Relaxed structures: amorphous Hf0.5Sn0.5O1.22N0.52 on GaN

The learned potential PET-MAD made the insulator by melting and quenching. DFT then relaxed each cell, the stacks only partly.

A periodic stack with two interfaces, and hydrogen caps where the channel is cut (Ga120H18Hf21N144O57Sn21), relaxed in r2SCAN:
381
Lattice="9.5674 5.5237 0 -9.5674 5.5237 0 0 0 47.0848" pbc="T T T"
Ga -3.215 5.487 0.031
Ga 4.771 8.246 0.024
Ga -1.59 8.265 0.044
Ga 1.594 2.707 0.091
Ga -0.021 5.522 0.06
Ga -4.81 8.237 0.081
N -0.016 1.815 0.645
N -4.804 4.562 0.639
N -1.608 4.559 0.613
N 1.585 4.568 0.643
N 3.173 7.353 0.633
N 6.372 7.35 0.632
N -1.592 10.117 0.611
N 1.576 10.093 0.615
N 4.785 4.564 0.653
N -6.402 7.301 0.675
N -3.185 7.334 0.662
N -0.002 7.352 0.668
Ga -3.191 1.842 2.586
Ga -0.005 1.836 2.599
Ga -4.793 4.598 2.589
Ga -1.597 4.594 2.585
Ga 1.597 4.601 2.597
Ga 4.784 4.602 2.595
Ga 7.975 4.606 2.579
Ga -6.382 7.35 2.61
Ga -3.186 7.362 2.606
Ga 0.006 7.37 2.604
Ga 3.183 7.368 2.582
Ga 1.594 10.121 2.564
N 0 0 3.237
N -4.784 2.762 3.237
N -1.595 2.762 3.237
N 1.595 2.762 3.237
N 4.784 2.762 3.237
N -6.378 5.524 3.237
N -3.189 5.524 3.237
N 0 5.524 3.237
N 3.189 5.524 3.237
N 6.378 5.524 3.237
N -1.595 8.286 3.237
N 1.595 8.286 3.237
Ga 0 0 5.194
Ga -4.784 2.762 5.194
Ga -1.595 2.762 5.194
Ga 1.595 2.762 5.194
Ga 4.784 2.762 5.194
Ga -6.378 5.524 5.194
Ga -3.189 5.524 5.194
Ga 0 5.524 5.194
Ga 3.189 5.524 5.194
Ga 6.378 5.524 5.194
Ga -1.595 8.286 5.194
Ga 1.595 8.286 5.194
N -3.189 1.841 5.835
N 0 1.841 5.835
N 3.189 1.841 5.835
N -7.973 4.603 5.835
N -4.784 4.603 5.835
N -1.595 4.603 5.835
N 1.595 4.603 5.835
N 4.784 4.603 5.835
N 7.973 4.603 5.835
N -3.189 7.365 5.835
N 0 7.365 5.835
N 3.189 7.365 5.835
Ga -3.189 1.841 7.792
Ga 0 1.841 7.792
Ga 3.189 1.841 7.792
Ga -7.973 4.603 7.792
Ga -4.784 4.603 7.792
Ga -1.595 4.603 7.792
Ga 1.595 4.603 7.792
Ga 4.784 4.603 7.792
Ga 7.973 4.603 7.792
Ga -3.189 7.365 7.792
Ga 0 7.365 7.792
Ga 3.189 7.365 7.792
N 0 0 8.432
N -4.784 2.762 8.432
N -1.595 2.762 8.432
N 1.595 2.762 8.432
N 4.784 2.762 8.432
N -6.378 5.524 8.432
N -3.189 5.524 8.432
N 0 5.524 8.432
N 3.189 5.524 8.432
N 6.378 5.524 8.432
N -1.595 8.286 8.432
N 1.595 8.286 8.432
Ga 0 0 10.389
Ga -4.784 2.762 10.389
Ga -1.595 2.762 10.389
Ga 1.595 2.762 10.389
Ga 4.784 2.762 10.389
Ga -6.378 5.524 10.389
Ga -3.189 5.524 10.389
Ga 0 5.524 10.389
Ga 3.189 5.524 10.389
Ga 6.378 5.524 10.389
Ga -1.595 8.286 10.389
Ga 1.595 8.286 10.389
N -3.189 1.841 11.029
N 0 1.841 11.029
N 3.189 1.841 11.029
N -7.973 4.603 11.029
N -4.784 4.603 11.029
N -1.595 4.603 11.029
N 1.595 4.603 11.029
N 4.784 4.603 11.029
N 7.973 4.603 11.029
N -3.189 7.365 11.029
N 0 7.365 11.029
N 3.189 7.365 11.029
H -3.189 1.841 12.049
H 0 1.841 12.049
H 3.189 1.841 12.049
H -7.973 4.603 12.049
H -1.595 4.603 12.049
H 4.784 4.603 12.049
H -3.189 7.365 12.049
H 0 7.365 12.049
H 3.189 7.365 12.049
H -3.189 1.841 16.009
H 0 1.841 16.009
H 3.189 1.841 16.009
H -7.973 4.603 16.009
H -1.595 4.603 16.009
H 4.784 4.603 16.009
H -3.189 7.365 16.009
H 0 7.365 16.009
H 3.189 7.365 16.009
N -3.189 1.841 17.029
N 0 1.841 17.029
N 3.189 1.841 17.029
N -7.973 4.603 17.029
N -4.784 4.603 17.029
N -1.595 4.603 17.029
N 1.595 4.603 17.029
N 4.784 4.603 17.029
N 7.973 4.603 17.029
N -3.189 7.365 17.029
N 0 7.365 17.029
N 3.189 7.365 17.029
Ga 0 0 17.669
Ga -4.784 2.762 17.669
Ga -1.595 2.762 17.669
Ga 1.595 2.762 17.669
Ga 4.784 2.762 17.669
Ga -6.378 5.524 17.669
Ga -3.189 5.524 17.669
Ga 0 5.524 17.669
Ga 3.189 5.524 17.669
Ga 6.378 5.524 17.669
Ga -1.595 8.286 17.669
Ga 1.595 8.286 17.669
N 0 0 19.626
N -4.784 2.762 19.626
N -1.595 2.762 19.626
N 1.595 2.762 19.626
N 4.784 2.762 19.626
N -6.378 5.524 19.626
N -3.189 5.524 19.626
N 0 5.524 19.626
N 3.189 5.524 19.626
N 6.378 5.524 19.626
N -1.595 8.286 19.626
N 1.595 8.286 19.626
Ga -3.189 1.841 20.266
Ga 0 1.841 20.266
Ga 3.189 1.841 20.266
Ga -7.973 4.603 20.266
Ga -4.784 4.603 20.266
Ga -1.595 4.603 20.266
Ga 1.595 4.603 20.266
Ga 4.784 4.603 20.266
Ga 7.973 4.603 20.266
Ga -3.189 7.365 20.266
Ga 0 7.365 20.266
Ga 3.189 7.365 20.266
N -3.189 1.841 22.223
N 0 1.841 22.223
N 3.189 1.841 22.223
N -7.973 4.603 22.223
N -4.784 4.603 22.223
N -1.595 4.603 22.223
N 1.595 4.603 22.223
N 4.784 4.603 22.223
N 7.973 4.603 22.223
N -3.189 7.365 22.223
N 0 7.365 22.223
N 3.189 7.365 22.223
Ga 0 0 22.863
Ga -4.784 2.762 22.863
Ga -1.595 2.762 22.863
Ga 1.595 2.762 22.863
Ga 4.784 2.762 22.863
Ga -6.378 5.524 22.863
Ga -3.189 5.524 22.863
Ga 0 5.524 22.863
Ga 3.189 5.524 22.863
Ga 6.378 5.524 22.863
Ga -1.595 8.286 22.863
Ga 1.595 8.286 22.863
N 0 0 24.82
N -4.784 2.762 24.82
N -1.595 2.762 24.82
N 1.595 2.762 24.82
N 4.784 2.762 24.82
N -6.378 5.524 24.82
N -3.189 5.524 24.82
N 0 5.524 24.82
N 3.189 5.524 24.82
N 6.378 5.524 24.82
N -1.595 8.286 24.82
N 1.595 8.286 24.82
Ga -1.587 4.612 25.434
Ga -3.188 7.361 25.423
Ga -3.196 1.85 25.483
Ga 0.008 1.834 25.479
Ga -7.976 4.612 25.494
Ga -4.791 4.601 25.475
Ga 1.606 4.606 25.477
Ga 4.779 4.622 25.461
Ga 7.97 4.622 25.468
Ga -6.384 7.355 25.462
Ga 0.011 7.369 25.466
Ga 3.195 7.376 25.509
N -1.555 4.653 27.348
N 0.033 1.841 27.431
N -4.78 4.628 27.402
N 1.643 4.621 27.421
N -7.987 4.658 27.428
N 4.778 4.66 27.422
N 7.937 4.652 27.427
N -6.362 7.365 27.421
N -3.181 7.38 27.372
N 0.012 7.406 27.427
N -3.174 1.88 27.453
N 3.218 7.419 27.464
Ga 4.775 2.778 27.91
Ga -1.594 8.331 27.928
Ga -1.548 2.813 27.966
Ga -3.181 5.519 27.982
Ga 0.049 5.539 28.035
Ga 1.632 2.767 28.08
Ga -6.371 5.527 28.142
Ga 3.191 5.584 28.138
Ga 6.367 5.596 28.097
Ga 1.617 8.359 28.112
Ga -0.009 0.018 28.155
Ga -4.752 2.839 28.185
O -1.376 3.078 29.77
O -2.999 5.528 29.815
O 1.791 2.775 29.905
O -6.306 5.537 29.936
O -1.831 8.384 29.889
O 6.061 5.442 30.046
O 9.202 5.443 29.96
N 0.18 5.573 29.952
O 3.258 5.738 30.009
N 1.604 8.469 29.994
N -4.516 2.97 30.077
Sn 5.684 3.446 30.314
Sn -1.496 6.532 30.775
Sn 0.413 3.682 30.899
Hf -2.708 3.719 31.129
Sn 0.09 9.406 31.051
Sn -6.25 3.981 31.151
Sn 1.698 6.671 31.169
Sn 4.8 6.743 31.257
N -0.158 7.538 32.099
O -0.9 2.914 32.16
N 3.206 7.597 32.244
N -2.14 5.399 32.326
O 1.418 10.206 32.293
N 5.055 3.426 32.409
N 1.213 4.87 32.538
N -3.447 2.358 32.602
N 4.447 4.46 32.59
N -5.466 5.021 32.91
Sn -1.641 1.334 33.236
Sn -0.563 5.917 33.535
O 3.128 1.974 33.694
Sn 2.58 3.941 33.784
Hf -7.329 5.588 33.836
Sn -4.402 3.653 33.964
O 0.598 1.144 34.334
Hf -4.358 6.977 34.337
O -2.784 8.152 34.342
O -1.419 2.814 35.022
N -3.469 5.224 35.013
O -7.153 4.585 35.535
N -0.449 5.557 35.468
O 5.063 7.922 35.47
O -0.109 8.795 35.594
O 2.43 4.393 35.676
Hf -1.942 9.303 35.726
O 7.725 5.794 35.948
O -5.05 7.807 35.975
Hf -0.176 1.527 36.07
Hf -2.033 4.372 36.162
O 2.455 7.393 36.597
Hf 1.131 5.849 36.887
Hf 1.315 9.138 36.902
O 1.264 2.303 37.184
Hf 3.185 3.041 37.303
Sn 4.337 8.212 37.254
O -9.146 5.407 37.544
O -1.579 2.365 37.596
O -3.866 4.231 37.66
N -2.376 9.479 37.657
O -0.844 4.966 37.951
Hf 7.097 6 37.974
O 0.297 7.358 38.104
N 2.113 4.746 38.267
N 5.18 6.671 38.269
O 2.94 9.29 38.419
O 4.572 3.811 38.611
N -6.223 6.81 38.603
Sn -4.687 5.548 38.912
Sn 1.396 0.92 38.997
Sn 3.627 5.705 39.144
O -3.086 6.788 39.133
Sn -1.005 3.319 39.264
Sn -3.225 8.766 39.297
Hf -0.907 6.493 39.486
O 8.152 5.993 39.696
N 0.685 2.514 40.068
N -2.103 4.591 40.344
O -1.309 8.448 40.267
O 3.093 7.252 40.363
O 1.064 10.365 40.409
O -5.152 4.633 40.585
O 0.441 5.584 40.626
Hf 2.807 9.121 40.593
O 3.408 4.559 40.811
O 6.256 4.532 40.888
Hf -0.929 10.231 41.144
Hf 1.471 4.029 41.166
Hf 4.765 4.609 42.248
Sn -1.66 4.6 42.311
O 8.076 6.332 42.806
O 0.067 9.19 42.789
N 0.121 3.652 42.892
N -1.625 6.523 42.943
O 3.107 9.138 42.872
O 2.893 3.568 42.976
O 4.843 6.482 42.951
O 1.618 6.244 43.088
O -4.741 6.288 43.101
O -7.943 6.459 43.067
O -3.227 3.548 43.161
O -3.85 8.769 43.16
Sn -0.015 1.827 43.907
Hf 6.542 7.059 43.984
Hf 3.16 7.18 44.042
Hf -6.232 7.31 43.99
Sn -0.068 7.351 43.964
Hf 1.499 10.089 44.018
Sn -4.773 4.501 44.091
Hf -3.116 7.279 44.166
Hf 1.555 4.601 44.376
N -6.396 5.373 45.111
N 1.501 8.252 45.085
O 0.191 0.135 45.191
O -1.537 2.46 45.183
N 3.125 5.571 45.217
O 4.775 8.192 45.16
O 1.613 2.677 45.252
O -3.358 5.486 45.273
O 0.054 5.576 45.294
O 6.348 5.664 45.27
O -1.607 8.091 45.279
O -4.907 7.928 45.364
Ga -6.391 5.472 47.01
Ga 1.567 8.249 47.008
Ga -1.595 2.715 47.054
Ga 3.208 5.498 47.072
Ga 6.36 5.491 47.066
Ga -0.001 11.035 47.055

A periodic stack with two interfaces, and hydrogen caps where the channel is cut (Ga120H18Hf21N144O57Sn21), relaxed in r2SCAN:
381
Lattice="9.5674 5.5237 0 -9.5674 5.5237 0 0 0 46.952" pbc="T T T"
Ga -1.598 2.73 0.049
Ga -4.791 2.767 0.015
Ga -6.373 5.528 0.018
Ga -3.212 5.505 0.011
Ga 6.377 5.508 -0.003
Ga -1.532 8.1 0.04
Ga 1.588 8.28 0.038
Ga -0.108 5.623 0.052
N 1.534 4.622 0.518
N -1.589 10.038 0.527
N 0.013 1.809 0.609
N 3.181 1.862 0.605
N 4.772 4.595 0.623
N -3.217 7.352 0.646
N 3.196 7.351 0.632
N -7.958 4.62 0.653
N -4.806 4.602 0.666
N -1.625 4.567 0.656
N 6.381 7.338 0.663
N 0.076 7.389 0.843
Ga 1.587 4.608 2.542
Ga -1.59 10.114 2.547
Ga 0.007 1.835 2.57
Ga 3.188 1.845 2.574
Ga -7.973 4.606 2.587
Ga -4.789 4.603 2.598
Ga -1.601 4.597 2.603
Ga 4.781 4.603 2.575
Ga -3.198 7.366 2.595
Ga 3.189 7.361 2.578
Ga 6.376 7.363 2.599
Ga 0.008 7.369 2.702
N 0 0 3.237
N -4.784 2.762 3.237
N -1.595 2.762 3.237
N 1.595 2.762 3.237
N 4.784 2.762 3.237
N -6.378 5.524 3.237
N -3.189 5.524 3.237
N 0 5.524 3.237
N 3.189 5.524 3.237
N 6.378 5.524 3.237
N -1.595 8.286 3.237
N 1.595 8.286 3.237
Ga 0 0 5.194
Ga -4.784 2.762 5.194
Ga -1.595 2.762 5.194
Ga 1.595 2.762 5.194
Ga 4.784 2.762 5.194
Ga -6.378 5.524 5.194
Ga -3.189 5.524 5.194
Ga 0 5.524 5.194
Ga 3.189 5.524 5.194
Ga 6.378 5.524 5.194
Ga -1.595 8.286 5.194
Ga 1.595 8.286 5.194
N -3.189 1.841 5.835
N 0 1.841 5.835
N 3.189 1.841 5.835
N -7.973 4.603 5.835
N -4.784 4.603 5.835
N -1.595 4.603 5.835
N 1.595 4.603 5.835
N 4.784 4.603 5.835
N 7.973 4.603 5.835
N -3.189 7.365 5.835
N 0 7.365 5.835
N 3.189 7.365 5.835
Ga -3.189 1.841 7.792
Ga 0 1.841 7.792
Ga 3.189 1.841 7.792
Ga -7.973 4.603 7.792
Ga -4.784 4.603 7.792
Ga -1.595 4.603 7.792
Ga 1.595 4.603 7.792
Ga 4.784 4.603 7.792
Ga 7.973 4.603 7.792
Ga -3.189 7.365 7.792
Ga 0 7.365 7.792
Ga 3.189 7.365 7.792
N 0 0 8.432
N -4.784 2.762 8.432
N -1.595 2.762 8.432
N 1.595 2.762 8.432
N 4.784 2.762 8.432
N -6.378 5.524 8.432
N -3.189 5.524 8.432
N 0 5.524 8.432
N 3.189 5.524 8.432
N 6.378 5.524 8.432
N -1.595 8.286 8.432
N 1.595 8.286 8.432
Ga 0 0 10.389
Ga -4.784 2.762 10.389
Ga -1.595 2.762 10.389
Ga 1.595 2.762 10.389
Ga 4.784 2.762 10.389
Ga -6.378 5.524 10.389
Ga -3.189 5.524 10.389
Ga 0 5.524 10.389
Ga 3.189 5.524 10.389
Ga 6.378 5.524 10.389
Ga -1.595 8.286 10.389
Ga 1.595 8.286 10.389
N -3.189 1.841 11.029
N 0 1.841 11.029
N 3.189 1.841 11.029
N -7.973 4.603 11.029
N -4.784 4.603 11.029
N -1.595 4.603 11.029
N 1.595 4.603 11.029
N 4.784 4.603 11.029
N 7.973 4.603 11.029
N -3.189 7.365 11.029
N 0 7.365 11.029
N 3.189 7.365 11.029
H -3.189 1.841 12.049
H 0 1.841 12.049
H 3.189 1.841 12.049
H -7.973 4.603 12.049
H -1.595 4.603 12.049
H 4.784 4.603 12.049
H -3.189 7.365 12.049
H 0 7.365 12.049
H 3.189 7.365 12.049
H -3.189 1.841 16.009
H 0 1.841 16.009
H 3.189 1.841 16.009
H -7.973 4.603 16.009
H -1.595 4.603 16.009
H 4.784 4.603 16.009
H -3.189 7.365 16.009
H 0 7.365 16.009
H 3.189 7.365 16.009
N -3.189 1.841 17.029
N 0 1.841 17.029
N 3.189 1.841 17.029
N -7.973 4.603 17.029
N -4.784 4.603 17.029
N -1.595 4.603 17.029
N 1.595 4.603 17.029
N 4.784 4.603 17.029
N 7.973 4.603 17.029
N -3.189 7.365 17.029
N 0 7.365 17.029
N 3.189 7.365 17.029
Ga 0 0 17.669
Ga -4.784 2.762 17.669
Ga -1.595 2.762 17.669
Ga 1.595 2.762 17.669
Ga 4.784 2.762 17.669
Ga -6.378 5.524 17.669
Ga -3.189 5.524 17.669
Ga 0 5.524 17.669
Ga 3.189 5.524 17.669
Ga 6.378 5.524 17.669
Ga -1.595 8.286 17.669
Ga 1.595 8.286 17.669
N 0 0 19.626
N -4.784 2.762 19.626
N -1.595 2.762 19.626
N 1.595 2.762 19.626
N 4.784 2.762 19.626
N -6.378 5.524 19.626
N -3.189 5.524 19.626
N 0 5.524 19.626
N 3.189 5.524 19.626
N 6.378 5.524 19.626
N -1.595 8.286 19.626
N 1.595 8.286 19.626
Ga -3.189 1.841 20.266
Ga 0 1.841 20.266
Ga 3.189 1.841 20.266
Ga -7.973 4.603 20.266
Ga -4.784 4.603 20.266
Ga -1.595 4.603 20.266
Ga 1.595 4.603 20.266
Ga 4.784 4.603 20.266
Ga 7.973 4.603 20.266
Ga -3.189 7.365 20.266
Ga 0 7.365 20.266
Ga 3.189 7.365 20.266
N -3.189 1.841 22.223
N 0 1.841 22.223
N 3.189 1.841 22.223
N -7.973 4.603 22.223
N -4.784 4.603 22.223
N -1.595 4.603 22.223
N 1.595 4.603 22.223
N 4.784 4.603 22.223
N 7.973 4.603 22.223
N -3.189 7.365 22.223
N 0 7.365 22.223
N 3.189 7.365 22.223
Ga 0 0 22.863
Ga -4.784 2.762 22.863
Ga -1.595 2.762 22.863
Ga 1.595 2.762 22.863
Ga 4.784 2.762 22.863
Ga -6.378 5.524 22.863
Ga -3.189 5.524 22.863
Ga 0 5.524 22.863
Ga 3.189 5.524 22.863
Ga 6.378 5.524 22.863
Ga -1.595 8.286 22.863
Ga 1.595 8.286 22.863
N 0 0 24.82
N -4.784 2.762 24.82
N -1.595 2.762 24.82
N 1.595 2.762 24.82
N 4.784 2.762 24.82
N -6.378 5.524 24.82
N -3.189 5.524 24.82
N 0 5.524 24.82
N 3.189 5.524 24.82
N 6.378 5.524 24.82
N -1.595 8.286 24.82
N 1.595 8.286 24.82
Ga -3.188 1.847 25.498
Ga -0.004 1.845 25.458
Ga 3.188 1.845 25.454
Ga -4.778 4.602 25.464
Ga -1.592 4.603 25.473
Ga 1.593 4.609 25.468
Ga 4.785 4.61 25.45
Ga 7.973 4.604 25.466
Ga -3.185 7.362 25.477
Ga 0.001 7.366 25.462
Ga 3.196 7.372 25.482
Ga 1.588 10.127 25.452
N 0 1.855 27.402
N 3.189 1.857 27.406
N -7.991 4.619 27.401
N -4.778 4.627 27.398
N -1.585 4.61 27.417
N 1.596 4.622 27.42
N 4.79 4.628 27.387
N 7.979 4.613 27.415
N -3.177 7.372 27.445
N 0.006 7.38 27.398
N 3.206 7.389 27.438
N -3.175 1.856 27.47
Ga -0.008 0.027 28.035
Ga 1.584 2.775 28.021
Ga 4.794 2.791 28.002
Ga -6.382 5.519 27.966
Ga 3.202 5.547 28.027
Ga 1.601 8.299 28.033
Ga -1.575 2.779 28.087
Ga -3.183 5.515 28.072
Ga 6.382 5.528 28.05
Ga -0.005 5.553 28.072
Ga -1.576 8.295 28.059
Ga -4.772 2.805 28.157
O 4.638 2.879 29.846
O -6.492 5.545 29.838
O -0.093 0.131 29.919
O 1.561 2.758 29.897
O -4.782 2.94 29.935
O -1.318 2.889 29.944
O 6.351 5.233 29.887
O -3.118 5.335 29.908
O 3.256 5.403 29.887
O -1.435 8.358 29.912
O 1.48 8.431 29.876
N 0.039 5.623 29.977
Sn 1.675 4.623 30.978
Hf -6.154 7.274 31.017
Sn -7.817 4.548 31.141
Hf 4.765 4.573 31.14
Sn -1.537 4.669 31.087
Sn 0.079 7.436 31.104
Sn -1.648 10.072 31.075
Sn -0.115 1.883 31.258
Sn -4.54 4.414 31.266
N 3.166 3.512 32.115
N -4.74 6.399 32.143
N 0.051 9.308 32.086
N 1.586 0.953 32.155
N -6.25 3.822 32.255
N 0.156 3.827 32.252
O -2.921 3.9 32.269
N 1.569 6.35 32.282
O -1.448 6.491 32.258
N 6.368 3.861 32.373
O 4.81 6.227 32.421
N 8.081 6.22 32.4
Sn 3.217 7.443 32.816
Sn -3.176 7.388 32.975
Sn 0.05 10.89 33.679
Hf 2.128 2.449 33.835
Sn 0.46 5.305 33.811
Sn 6.369 5.84 33.758
N 0.375 1.689 34.597
O 2.005 4.285 34.743
O 3.551 7.339 34.738
O 1.313 9.782 34.682
O 7.946 4.766 34.827
N 0.114 6.921 34.93
O -1.122 4.418 34.99
N -3.051 7.203 35.038
O 5.285 4.638 35.085
N -3.172 1.9 35.235
O 3.507 2.182 35.252
Sn -1.217 2.473 35.546
Sn -4.876 3.004 35.829
Hf 0.684 8.572 36.035
Sn -1.411 6.167 36.073
Hf 3.589 4.214 36.193
Hf -2.722 9.264 36.22
Hf -4.605 6.625 36.311
N -5.59 4.818 36.578
O 2.276 7.984 36.941
O -1.17 8.251 36.986
N 5.078 2.983 37.292
O 4.145 5.776 37.421
N -0.744 2.213 37.517
O -2.918 6.033 37.532
O 7.227 5.277 37.577
O 0.935 10.156 37.633
N -0.186 5.475 37.661
O 2.273 4.026 37.764
O -4.652 2.766 37.866
Hf 2.84 9.282 38.232
Hf 5.842 6.581 38.315
Sn -0.483 0.336 38.384
Hf 0.394 3.68 38.534
Sn -1.365 6.32 39.054
Hf 3.047 5.53 39.244
Sn 5.073 2.992 39.398
O 2.81 7.53 39.393
O 0.551 1.662 39.721
N 5.126 5.16 39.766
O -2.627 7.66 39.923
O -2.763 1.847 40.017
O -1.193 4.458 39.97
O 1.593 4.252 40.147
O 2.07 9.821 40.163
O -0.046 7.361 40.324
N -0.986 10.451 40.338
Sn -8.696 5.671 41.027
Hf 6.573 5.729 41.337
O 2.903 6.017 41.266
Hf 1.92 7.825 41.281
Hf -1.658 3.074 41.376
Hf -1.391 8.572 41.362
Hf 1.702 4.577 42.105
O 6.541 3.933 42.208
O 0.043 3.44 42.509
N -1.665 1.356 42.578
O -2.991 3.846 42.636
O 2.915 8.847 42.629
O 0.272 8.944 42.582
O 3.285 3.592 42.842
N -8.015 6.275 42.814
O 1.031 6.323 42.785
O 5.223 6.295 42.769
O -4.897 6.523 42.752
O -1.733 7.028 42.827
Hf -3.238 5.769 43.327
Hf -0.084 1.705 43.913
Sn -6.352 7.297 43.868
Hf -3.311 2.017 44.048
Hf 4.745 4.671 43.989
Hf 1.898 9.882 43.953
Sn -0.034 7.348 44.067
O 1.596 2.577 44.977
O 4.689 2.822 45.032
O -9.434 5.549 45.024
O -1.582 2.52 45.131
O 3.357 5.418 45.054
O -6.46 5.58 45.081
O 6.226 5.651 45.085
O -4.645 2.81 45.16
O -3.422 5.483 45.161
N 1.326 8.368 45.159
N -1.083 6.665 45.63
Ga 1.584 2.754 46.868
Ga 3.18 5.539 46.876
Ga -4.784 8.284 46.928
Ga 0.018 10.996 46.876
